Relaxed structures from a DFT study of Al on Mo's site in a stack of amorphous Al2O3 between Mo(110) electrodes with 6.2 more O per nm²

They can include metastable forms and reference structures, such as a clean host or a free molecule. Learned potentials proposed many of the starting structures, and made any amorphous part.

A periodic cell (Al67Mo79O113), relaxed in r2SCAN:
259
Lattice="10.3305 0 0 -0.961 10.8722 0 -0.2995 -0.2662 28.168" pbc="T T T"
Mo 1.642 2.432 0.014
Mo 9.402 2.951 0.025
Mo 6.532 3.813 0.02
Mo 8.821 5.808 0.03
Mo 6.916 1.102 0.12
Mo 4.28 1.659 0.11
Mo 1.083 5.261 0.106
Mo 3.445 9.911 0.06
Mo 0.854 10.59 0.099
Mo 3.6 7.229 0.188
Mo -0.421 9.551 2.129
Mo 7.299 10.155 2.129
Mo 2.978 0.701 2.221
Mo 7.978 2.003 2.22
Mo 2.71 3.422 2.172
Mo 0.037 4.066 2.247
Mo 7.727 4.768 2.195
Mo 5.099 5.429 2.247
Mo 2.463 6.129 2.217
Mo -0.191 6.866 2.23
Mo 7.486 7.503 2.169
Mo 4.87 8.157 2.197
Mo 0.323 1.38 2.253
Mo 5.352 2.712 2.256
Mo 2.184 8.862 2.274
Mo 4.655 10.814 2.255
Mo 9.438 0.352 4.42
Mo 3.924 4.433 4.442
Mo 6.319 6.481 4.41
Mo 1.032 7.842 4.41
Mo 8.7 8.532 4.428
Mo 6.841 1.021 4.468
Mo 4.167 1.701 4.457
Mo 1.515 2.393 4.452
Mo 9.2 3.085 4.468
Mo 6.567 3.726 4.459
Mo 1.264 5.123 4.453
Mo 8.946 5.795 4.462
Mo 3.672 7.158 4.46
Mo 6.079 9.198 4.458
Mo 3.463 9.867 4.478
Mo 0.788 10.545 4.455
Mo 2.708 3.385 6.648
Mo 7.732 4.786 6.641
Mo 5.096 5.421 6.633
Mo 7.508 7.525 6.625
Mo -0.401 9.539 6.582
Mo 2.984 0.67 6.705
Mo 0.307 1.361 6.688
Mo 8.014 2.021 6.737
Mo 5.405 2.674 6.662
Mo 0.071 4.082 6.713
Mo 2.474 6.112 6.661
Mo -0.185 6.809 6.688
Mo 4.907 8.126 6.719
Mo 2.254 8.827 6.712
Mo 7.28 10.215 6.74
Mo 5.659 -0.049 6.804
Mo 4.169 1.664 8.842
Mo 6.629 3.607 8.85
Mo 3.994 4.263 8.829
Mo 8.867 5.875 8.751
Mo 6.224 6.226 8.804
Mo 1.013 7.928 8.789
Mo 8.834 8.596 8.843
Mo 9.679 0.327 8.886
Mo 1.593 2.34 8.886
Mo 9.193 3.241 8.853
Mo 1.367 5.102 8.861
Mo 6.048 8.877 8.95
Mo 3.573 9.728 8.941
Mo 0.834 10.512 8.875
Mo 3.614 7.109 9.053
Al 6.708 1.065 9.883
O 7.459 7.518 10.072
O 2.601 1.049 10.217
O 2.339 3.832 10.246
O -0.26 5.008 10.158
O 4.608 5.711 10.24
O 1.759 6.665 10.235
O 6.857 10.51 10.243
O 5.014 0.396 10.33
O -0.084 2.118 10.252
O 4.542 8.502 10.522
O 6.508 4.207 10.974
Al 0.223 6.555 11.353
Al 3.677 0.392 11.628
O 7.189 1.497 11.67
Al 2.728 3.288 11.841
Al 5.276 5.177 11.827
Al 7.573 7.297 11.831
Al 8.144 -0.015 12.001
Al -0.088 2.197 12.031
Al 7.295 3.164 12.12
O 8.902 6.243 12.142
O 0.422 8.234 12.096
O 3.975 2.087 12.174
O 9.858 0.479 12.279
O 5.906 6.811 12.307
O 7.965 8.977 12.339
Al 4.596 8.167 12.393
O 1.28 10.492 12.428
O 9.002 3.391 12.529
Al -0.407 9.824 12.499
O 3.66 4.638 12.631
O 3.678 9.933 12.636
O 0.872 5.534 12.7
O 3.054 7.333 12.716
Al 1.991 8.84 12.829
O 1.39 2.761 12.882
O 6.046 3.84 13.346
Al 9.559 4.935 13.359
Al 2.467 5.805 13.395
Al 4.67 2.664 13.69
O 6.573 10.562 13.695
Al 7.757 9.322 14.121
Al 4.757 10.45 14.115
O 5.048 8.583 14.161
O 5.582 1.355 14.322
O -0.83 9.618 14.298
O 8.133 5.359 14.409
O 1.723 8.624 14.547
Al 1.713 3.227 14.756
O 0.056 4.095 14.804
O 3.356 2.498 14.877
Al 6.752 4.337 14.94
O 2.24 5.096 15.016
O 7.401 7.926 15.063
O 7.971 3.053 15.435
O -0.202 6.947 15.428
Al 0.157 8.715 15.488
Al 8.394 6.578 15.607
O 3.674 10.476 15.598
O 5.882 5.848 15.666
Al 5.608 7.705 15.654
Al 2.824 9.013 15.875
Al 4.666 1.477 15.982
O 5.541 3.379 16.108
Al 0.794 5.582 16.105
O 0.944 2.321 16.216
Al 9.588 3.175 16.249
O 3.89 7.703 16.348
O 1.362 9.289 16.81
Al 7.097 2.629 16.925
O 6.329 9.112 17.007
O 9.205 9.126 16.999
O 6.157 1.122 17.092
O -0.453 4.719 17.155
Al 5.562 4.953 17.244
O 8.091 6.654 17.33
O 1.702 6.406 17.436
O 3.467 1.379 17.472
O 8.757 2.129 17.59
Al 1.73 1.719 17.661
Al 7.777 8.35 17.689
O 7.112 4.233 17.807
Al 3.555 6.696 17.775
O 3.848 4.819 17.913
Al 5.688 10.498 17.906
Al 0.201 9.579 18.027
O 5.415 6.636 18.118
Al 8.67 5.244 18.499
O 1.143 0.337 18.618
O 4.18 9.911 18.59
Al 4.157 0.492 18.848
O 1.667 2.986 18.928
Al 1.115 6.827 19.071
O 7.557 0.323 19.297
Al 8.476 1.943 19.325
Al 2.956 4.164 19.252
O 2.947 7.582 19.271
O 0.315 8.56 19.437
O -0.537 6.373 19.496
O 7.566 8.204 19.488
Al 6.261 6.861 19.633
O 9.252 3.787 19.707
O 7.446 5.648 19.911
O 2.166 10.347 19.892
O 5.102 1.349 19.982
O 2.033 5.483 20.033
Al 0.433 3.054 20.196
Al 3.378 9.097 20.156
O 9.968 1.427 20.329
O 7.152 2.732 20.287
Al 9.168 7.882 20.388
Al 1.492 -0.141 20.459
O 3.791 3.509 20.655
Al 6.476 0.391 20.795
O 4.915 6.634 20.756
Al 7.73 4.291 20.943
Al 5.444 2.796 21.046
Al 3.144 6.545 20.973
O 4.752 9.641 21.158
O -0.852 9.807 21.279
O 2.597 8.095 21.679
Al 9.495 0.478 21.84
O 1.988 0.806 21.82
O 1.096 3.535 21.799
O 6.099 4.377 21.868
O 6.918 10.56 21.928
O 6.033 1.52 22.213
Al 2.883 3.787 22.215
O 9.064 7.526 22.182
O 8.864 4.702 22.285
O 3.433 5.478 22.414
Al 5.306 5.905 22.427
O 8.912 2.105 22.455
Al 5.869 9.188 22.46
O 6.259 7.48 22.675
Al -0.368 3.457 22.834
Al -0.995 9.144 23.131
Al 2.996 0.874 23.209
Al 7.373 1.925 23.232
O 3.665 2.568 23.22
Al 8.917 6.132 23.286
Al 2.206 8.529 23.341
O -0.126 0.115 23.479
O 2.835 10.163 23.66
O 0.507 8.556 23.869
O 5.348 9.218 24.169
O 7.103 3.298 24.304
O 0.03 5.772 24.279
O 5.143 5.882 24.318
O 7.923 8.98 24.326
O 0.143 3.009 24.415
O 7.603 6.131 24.438
O 7.386 0.839 24.613
O 2.512 7.29 24.595
Al 6.601 7.684 24.554
Al 0.48 1.246 24.745
O 2.208 1.296 24.759
O 2.564 4.309 24.862
Al 4.128 10.261 24.949
Al 3.49 5.85 25.044
Al 6.452 4.793 25.055
Al 3.54 2.658 25.162
Al 0.692 7.252 25.204
Al 7.527 10.493 25.247
O 4.847 1.129 25.283
Al 0.824 4.442 25.357
Al 6.302 2.139 25.489
O 5.123 3.562 25.722
O 9.909 0.412 25.994
O 1.197 5.965 26.449
O 6.587 7.735 26.444
O -0.368 8.072 26.454
O 4.131 9.44 26.496
O 7.033 4.983 26.805
O 4.066 5.881 26.756
O 7.306 2.304 26.943
O 0.357 3.474 26.856
O 6.765 10.402 26.91
O 2.981 2.629 26.956
Mo 8.381 7.919 27.879
Mo 5.887 6.357 27.965
Mo 5.679 8.922 27.975
Mo 9.386 0.254 28.076
Mo 3.829 4.232 28.149
Mo 0.695 7.522 28.158

A periodic cell (Al67Mo79O113), relaxed in r2SCAN:
259
Lattice="10.3305 0 0 -0.961 10.8722 0 -0.2995 -0.2662 28.168" pbc="T T T"
Mo 1.65 2.402 0.007
Mo 9.411 2.92 0.019
Mo 6.538 3.786 0.015
Mo 8.829 5.779 0.029
Mo 6.923 1.071 0.111
Mo 4.287 1.623 0.097
Mo 1.094 5.23 0.1
Mo 3.458 9.867 0.053
Mo 0.861 10.551 0.092
Mo 3.608 7.2 0.19
Mo -0.414 9.513 2.119
Mo 7.306 10.117 2.123
Mo 2.989 0.659 2.208
Mo 0.331 1.339 2.245
Mo 7.984 1.968 2.213
Mo 5.358 2.675 2.246
Mo 2.719 3.381 2.162
Mo 0.044 4.026 2.24
Mo 7.732 4.733 2.189
Mo 5.106 5.389 2.246
Mo 2.474 6.089 2.214
Mo -0.185 6.827 2.225
Mo 7.49 7.467 2.17
Mo 4.881 8.119 2.198
Mo 2.19 8.821 2.277
Mo 4.662 10.774 2.251
Mo 9.446 0.302 4.405
Mo 1.527 2.341 4.435
Mo 3.927 4.391 4.441
Mo 1.27 5.075 4.445
Mo 6.318 6.438 4.423
Mo 1.036 7.796 4.402
Mo 8.704 8.485 4.426
Mo 6.849 0.975 4.462
Mo 4.17 1.657 4.452
Mo 9.205 3.04 4.457
Mo 6.565 3.686 4.454
Mo 8.942 5.752 4.458
Mo 3.678 7.109 4.465
Mo 6.086 9.146 4.461
Mo 3.473 9.818 4.479
Mo 0.791 10.497 4.452
Mo 5.402 2.625 6.648
Mo 2.715 3.342 6.642
Mo 7.735 4.734 6.643
Mo -0.397 9.48 6.577
Mo 2.986 0.619 6.696
Mo 0.309 1.303 6.683
Mo 8.021 1.945 6.708
Mo 0.094 4.017 6.666
Mo 5.101 5.383 6.667
Mo 2.489 6.056 6.663
Mo -0.175 6.752 6.671
Mo 7.504 7.469 6.659
Mo 2.258 8.773 6.704
Mo 7.281 10.158 6.739
Mo 4.914 8.066 6.751
Mo 4.697 10.774 6.793
Mo 8.931 5.774 8.709
Mo 4.182 1.627 8.83
Mo 6.635 3.557 8.775
Mo 4.002 4.236 8.841
Mo 1.007 7.85 8.773
Mo 9.668 0.238 8.883
Mo 1.611 2.264 8.87
Mo 9.27 3.154 8.854
Mo 1.362 5.041 8.855
Mo 8.8 8.472 8.851
Mo 3.557 9.695 8.942
Mo 0.82 10.431 8.864
Mo 6.273 6.14 8.963
Mo 6.023 8.852 8.963
Mo 3.614 7.06 9.077
Al 6.704 1.053 9.874
O -0.288 4.776 10.064
O 7.329 7.657 10.133
O 2.619 0.969 10.175
O -0.021 2.017 10.248
O 2.321 3.762 10.216
O 1.727 6.61 10.25
O 6.868 10.522 10.244
O 5.022 0.379 10.322
O 4.568 5.672 10.28
O 4.5 8.493 10.517
O 6.619 4.53 10.895
Al 7.695 3.22 11.309
Al 0.227 6.691 11.39
Al 3.681 0.432 11.636
O 7.208 1.563 11.629
Al 2.727 3.347 11.845
Al 5.294 5.183 11.942
Al 7.547 7.341 11.864
Al 8.136 0.053 12.015
Al -0.014 2.188 12.032
O 8.898 6.271 12.028
O 3.976 2.137 12.127
O 0.432 8.316 12.135
O 9.856 0.507 12.314
O 5.877 6.872 12.337
O 9.086 3.426 12.382
Al 4.577 8.197 12.413
O 7.995 9.005 12.376
O 1.277 10.565 12.461
O 3.556 4.731 12.572
Al -0.411 9.877 12.559
O 3.673 9.975 12.637
O 0.831 5.6 12.69
O 3.021 7.398 12.736
O 1.42 2.777 12.884
Al 2 8.92 12.873
O 5.845 4.041 13.327
Al 9.543 4.935 13.302
Al 2.424 5.861 13.389
Al 4.705 2.702 13.644
O 6.565 10.599 13.691
Al 7.756 9.37 14.14
Al 4.756 10.497 14.127
O 5.032 8.633 14.175
O 5.591 1.4 14.313
O 8.127 5.412 14.328
O -0.833 9.676 14.345
O 1.711 8.679 14.578
Al 1.721 3.261 14.748
O 0.035 4.086 14.747
O 3.37 2.541 14.843
Al 6.728 4.372 14.833
O 2.205 5.139 15.01
O 7.401 7.965 15.064
O 7.952 3.124 15.411
O -0.221 6.982 15.431
Al 0.147 8.746 15.522
Al 8.369 6.585 15.585
O 3.664 10.527 15.598
O 5.922 5.893 15.667
Al 5.609 7.742 15.656
Al 2.827 9.059 15.898
Al 4.664 1.547 15.963
O 5.537 3.417 16.104
Al 0.784 5.628 16.105
O 0.949 2.357 16.205
Al 9.581 3.205 16.206
O 3.89 7.735 16.35
O 1.367 9.31 16.844
Al 7.091 2.678 16.897
O 6.328 9.142 17.001
O 9.207 9.151 17.02
O 6.157 1.163 17.079
O -0.459 4.744 17.122
Al 5.577 4.977 17.221
O 8.091 6.674 17.319
O 1.703 6.432 17.436
O 3.463 1.42 17.465
O 8.754 2.157 17.557
Al 1.726 1.748 17.652
Al 7.771 8.368 17.683
O 7.11 4.255 17.826
Al 3.561 6.718 17.77
O 3.855 4.847 17.906
Al 5.684 10.535 17.885
Al 0.2 9.603 18.048
O 5.418 6.664 18.113
Al 8.666 5.263 18.479
O 1.147 0.366 18.624
O 4.175 9.938 18.571
Al 4.154 0.52 18.831
O 1.666 3.013 18.921
Al 1.123 6.848 19.07
Al 2.962 4.185 19.24
O 7.561 0.34 19.281
Al 8.475 1.962 19.295
O 2.951 7.601 19.27
O -0.532 6.388 19.475
O 7.565 8.221 19.483
O 0.318 8.58 19.456
Al 6.263 6.876 19.627
O 9.252 3.807 19.688
O 7.458 5.676 19.918
O 2.171 10.373 19.891
O 5.108 1.364 19.969
O 2.038 5.501 20.031
Al 3.381 9.119 20.14
Al 0.43 3.073 20.183
O 9.96 1.449 20.322
O 7.162 2.739 20.286
Al 9.163 7.88 20.376
Al 1.496 -0.128 20.461
O 3.795 3.52 20.645
Al 6.481 0.403 20.778
O 4.917 6.639 20.753
Al 7.737 4.303 20.929
Al 5.452 2.807 21.03
Al 3.148 6.559 20.971
O 4.757 9.649 21.142
O -0.854 9.826 21.284
O 2.601 8.107 21.679
Al 9.493 0.49 21.831
O 1.982 0.815 21.828
O 1.098 3.544 21.79
O 6.105 4.383 21.86
O 6.916 10.57 21.923
O 6.027 1.527 22.204
Al 2.887 3.791 22.202
O 9.07 7.531 22.173
O 8.87 4.706 22.276
O 3.435 5.484 22.415
Al 5.311 5.908 22.417
Al 5.869 9.192 22.447
O 8.912 2.109 22.459
O 6.264 7.483 22.669
Al -0.364 3.459 22.823
Al -0.993 9.149 23.12
Al 3 0.878 23.208
Al 7.369 1.924 23.223
O 3.663 2.576 23.222
Al 8.922 6.135 23.276
Al 2.207 8.533 23.34
O -0.142 0.119 23.484
O 2.837 10.166 23.66
O 0.507 8.56 23.869
O 5.352 9.217 24.16
O 7.096 3.294 24.301
O 0.033 5.775 24.276
O 5.151 5.881 24.315
O 7.929 8.973 24.322
O 0.145 3.015 24.407
O 7.609 6.128 24.431
Al 6.606 7.681 24.543
O 7.383 0.836 24.606
O 2.512 7.29 24.597
Al 0.479 1.251 24.737
O 2.208 1.296 24.758
O 2.567 4.309 24.872
Al 4.135 10.26 24.942
Al 6.459 4.792 25.05
Al 3.495 5.849 25.033
Al 3.54 2.656 25.159
Al 0.694 7.251 25.2
Al 7.537 10.495 25.228
O 4.847 1.125 25.288
Al 0.825 4.439 25.352
Al 6.305 2.133 25.485
O 5.125 3.557 25.736
O 9.909 0.419 25.991
O 6.595 7.714 26.439
O 1.188 5.956 26.452
O -0.356 8.07 26.462
O 4.144 9.434 26.489
O 4.07 5.868 26.749
O 0.369 3.45 26.85
O 7.046 4.963 26.802
O 7.313 2.28 26.94
O 6.777 10.381 26.898
O 2.987 2.604 26.954
Mo 8.393 7.892 27.878
Mo 5.895 6.335 27.959
Mo 5.692 8.899 27.967
Mo 9.395 0.226 28.065
Mo 3.846 4.207 28.126
Mo 0.707 7.49 28.158

A periodic cell (Al67Mo79O113), relaxed in r2SCAN:
259
Lattice="10.3305 0 0 -0.961 10.8722 0 -0.2995 -0.2662 28.168" pbc="T T T"
Mo 1.649 2.402 0.006
Mo 9.41 2.919 0.02
Mo 6.54 3.786 0.019
Mo 8.829 5.779 0.028
Mo 6.921 1.07 0.113
Mo 4.286 1.623 0.094
Mo 1.093 5.23 0.101
Mo 3.457 9.864 0.053
Mo 0.86 10.552 0.094
Mo 3.609 7.197 0.189
Mo -0.415 9.512 2.12
Mo 7.306 10.116 2.124
Mo 2.989 0.658 2.207
Mo 0.33 1.339 2.245
Mo 7.984 1.966 2.215
Mo 5.357 2.674 2.247
Mo 2.719 3.379 2.161
Mo 0.044 4.025 2.24
Mo 7.733 4.732 2.19
Mo 5.106 5.388 2.247
Mo 2.474 6.088 2.214
Mo -0.185 6.826 2.225
Mo 7.49 7.466 2.17
Mo 4.88 8.118 2.198
Mo 2.19 8.819 2.279
Mo 4.66 10.773 2.252
Mo 9.445 0.302 4.406
Mo 1.527 2.34 4.435
Mo 3.927 4.39 4.442
Mo 1.27 5.075 4.445
Mo 6.318 6.437 4.423
Mo 1.037 7.795 4.401
Mo 8.704 8.485 4.427
Mo 6.849 0.975 4.462
Mo 4.17 1.657 4.453
Mo 9.205 3.04 4.458
Mo 6.565 3.686 4.455
Mo 8.943 5.751 4.458
Mo 3.679 7.109 4.465
Mo 6.086 9.145 4.461
Mo 3.473 9.817 4.48
Mo 0.791 10.497 4.453
Mo 5.402 2.625 6.649
Mo 2.716 3.342 6.642
Mo 7.735 4.735 6.644
Mo -0.396 9.48 6.576
Mo 2.986 0.619 6.696
Mo 0.31 1.304 6.684
Mo 8.021 1.946 6.71
Mo 0.095 4.016 6.668
Mo 5.102 5.383 6.668
Mo 2.49 6.056 6.663
Mo -0.174 6.752 6.671
Mo 7.505 7.47 6.659
Mo 2.258 8.773 6.704
Mo 7.282 10.159 6.74
Mo 4.914 8.065 6.751
Mo 4.697 10.774 6.794
Mo 8.933 5.774 8.709
Mo 4.18 1.628 8.829
Mo 6.637 3.559 8.777
Mo 4.004 4.237 8.841
Mo 1.009 7.851 8.773
Mo 9.664 0.235 8.885
Mo 1.61 2.264 8.871
Mo 9.272 3.157 8.856
Mo 1.365 5.042 8.855
Mo 8.8 8.47 8.85
Mo 3.556 9.696 8.942
Mo 0.817 10.432 8.863
Mo 6.278 6.141 8.966
Mo 6.024 8.854 8.965
Mo 3.617 7.06 9.075
Al 6.702 1.057 9.877
O -0.282 4.79 10.072
O 7.328 7.662 10.137
O 2.619 0.968 10.174
O -0.019 2.02 10.25
O 2.321 3.761 10.217
O 1.732 6.609 10.247
O 6.865 10.525 10.247
O 5.021 0.379 10.321
O 4.57 5.673 10.281
O 4.5 8.494 10.516
O 6.622 4.535 10.893
Al 7.695 3.222 11.313
Al 0.224 6.675 11.382
Al 3.679 0.428 11.635
O 7.207 1.566 11.632
Al 2.726 3.347 11.846
Al 5.295 5.184 11.942
Al 7.549 7.341 11.866
Al 8.136 0.057 12.015
Al -0.013 2.187 12.035
O 8.897 6.268 12.034
O 3.975 2.134 12.127
O 0.43 8.305 12.129
O 9.856 0.505 12.314
O 5.878 6.873 12.338
O 9.087 3.425 12.386
Al 4.577 8.197 12.412
O 8.001 9.005 12.374
Al -0.415 9.867 12.549
O 1.274 10.555 12.454
O 3.559 4.729 12.575
O 3.673 9.975 12.635
O 0.833 5.594 12.688
O 3.023 7.395 12.731
O 1.421 2.775 12.887
Al 1.996 8.912 12.866
O 5.849 4.039 13.324
Al 9.543 4.934 13.306
Al 2.425 5.859 13.389
Al 4.706 2.701 13.641
O 6.565 10.596 13.689
Al 7.759 9.371 14.138
Al 4.754 10.497 14.124
O 5.03 8.633 14.174
O 5.593 1.4 14.312
O 8.128 5.409 14.331
O -0.829 9.674 14.342
O 1.714 8.674 14.573
O 3.373 2.541 14.843
Al 1.723 3.26 14.751
O 0.037 4.087 14.751
Al 6.728 4.371 14.835
O 2.207 5.14 15.011
O 7.4 7.962 15.056
O 7.954 3.124 15.413
O -0.221 6.98 15.428
Al 0.149 8.742 15.514
Al 8.368 6.586 15.584
O 3.662 10.529 15.595
O 5.92 5.895 15.666
Al 5.61 7.742 15.652
Al 2.827 9.058 15.893
Al 4.665 1.548 15.962
O 5.538 3.419 16.104
Al 0.786 5.629 16.105
O 0.952 2.358 16.209
Al 9.582 3.207 16.21
O 3.891 7.738 16.349
O 1.365 9.309 16.838
Al 7.091 2.682 16.899
O 6.332 9.144 16.992
O 9.204 9.148 17.017
O 6.159 1.164 17.078
O -0.457 4.748 17.124
Al 5.578 4.981 17.222
O 8.089 6.675 17.317
O 1.703 6.44 17.436
O 3.467 1.421 17.464
O 8.754 2.161 17.56
Al 1.73 1.748 17.658
Al 7.769 8.367 17.683
O 7.111 4.259 17.826
Al 3.563 6.72 17.767
O 3.854 4.851 17.905
Al 5.692 10.536 17.881
Al 0.194 9.613 18.036
O 5.419 6.667 18.114
Al 8.671 5.272 18.481
O 1.152 0.366 18.629
O 4.187 9.937 18.566
Al 4.167 0.522 18.826
O 1.667 3.017 18.92
Al 1.131 6.861 19.072
Al 2.96 4.189 19.24
O 7.562 0.341 19.28
Al 8.472 1.962 19.295
O 2.95 7.604 19.267
O -0.53 6.428 19.464
O 7.56 8.23 19.483
O 0.324 8.627 19.476
Al 6.263 6.88 19.629
O 9.26 3.826 19.69
O 7.464 5.685 19.919
O 2.196 10.375 19.888
O 5.118 1.369 19.964
O 2.036 5.506 20.033
Al 3.398 9.118 20.132
Al 0.428 3.067 20.18
O 9.941 1.456 20.317
O 7.168 2.748 20.283
Al 9.157 7.906 20.386
Al 0.55 10.672 20.456
O 3.798 3.523 20.642
Al 6.484 0.404 20.779
O 4.915 6.643 20.752
Al 7.745 4.31 20.927
Al 5.458 2.812 21.026
Al 3.147 6.56 20.976
O 4.764 9.648 21.142
O -0.877 9.811 21.287
O 2.599 8.108 21.678
Al 9.499 0.491 21.827
O 1.965 0.765 21.825
O 1.102 3.532 21.788
O 6.108 4.389 21.858
O 6.915 10.577 21.927
O 6.03 1.532 22.2
Al 2.889 3.789 22.199
O 9.069 7.528 22.18
O 8.875 4.704 22.278
O 3.437 5.481 22.416
Al 5.314 5.91 22.416
O 8.917 2.106 22.465
Al 5.874 9.194 22.45
O 6.267 7.484 22.667
Al -0.36 3.457 22.823
Al -0.999 9.147 23.129
Al 2.985 0.866 23.201
Al 7.372 1.92 23.222
O 3.652 2.562 23.212
Al 8.923 6.132 23.279
Al 2.206 8.532 23.34
O -0.146 0.115 23.486
O 2.837 10.164 23.662
O 0.507 8.559 23.871
O 5.349 9.213 24.161
O 7.098 3.291 24.301
O 0.034 5.774 24.279
O 5.152 5.885 24.314
O 7.923 8.971 24.327
O 0.146 3.013 24.408
O 7.608 6.125 24.432
Al 6.601 7.676 24.544
O 7.373 0.831 24.607
O 2.512 7.287 24.596
Al 0.474 1.249 24.738
O 2.203 1.29 24.755
O 2.567 4.305 24.867
Al 4.135 10.261 24.942
Al 6.458 4.789 25.047
Al 3.495 5.845 25.03
Al 3.536 2.649 25.152
Al 0.695 7.25 25.201
Al 7.531 10.493 25.23
O 4.842 1.124 25.294
Al 0.826 4.438 25.352
Al 6.3 2.134 25.483
O 5.119 3.558 25.724
O 9.901 0.421 25.992
O 6.591 7.71 26.442
O 1.192 5.954 26.453
O -0.355 8.068 26.462
O 4.143 9.437 26.49
O 4.069 5.866 26.748
O 7.043 4.959 26.801
O 7.307 2.278 26.94
O 0.368 3.451 26.851
O 6.774 10.378 26.901
O 2.984 2.603 26.951
Mo 8.392 7.889 27.876
Mo 5.894 6.332 27.96
Mo 5.69 8.896 27.968
Mo 9.393 0.225 28.067
Mo 3.849 4.203 28.122
Mo 0.707 7.489 28.158
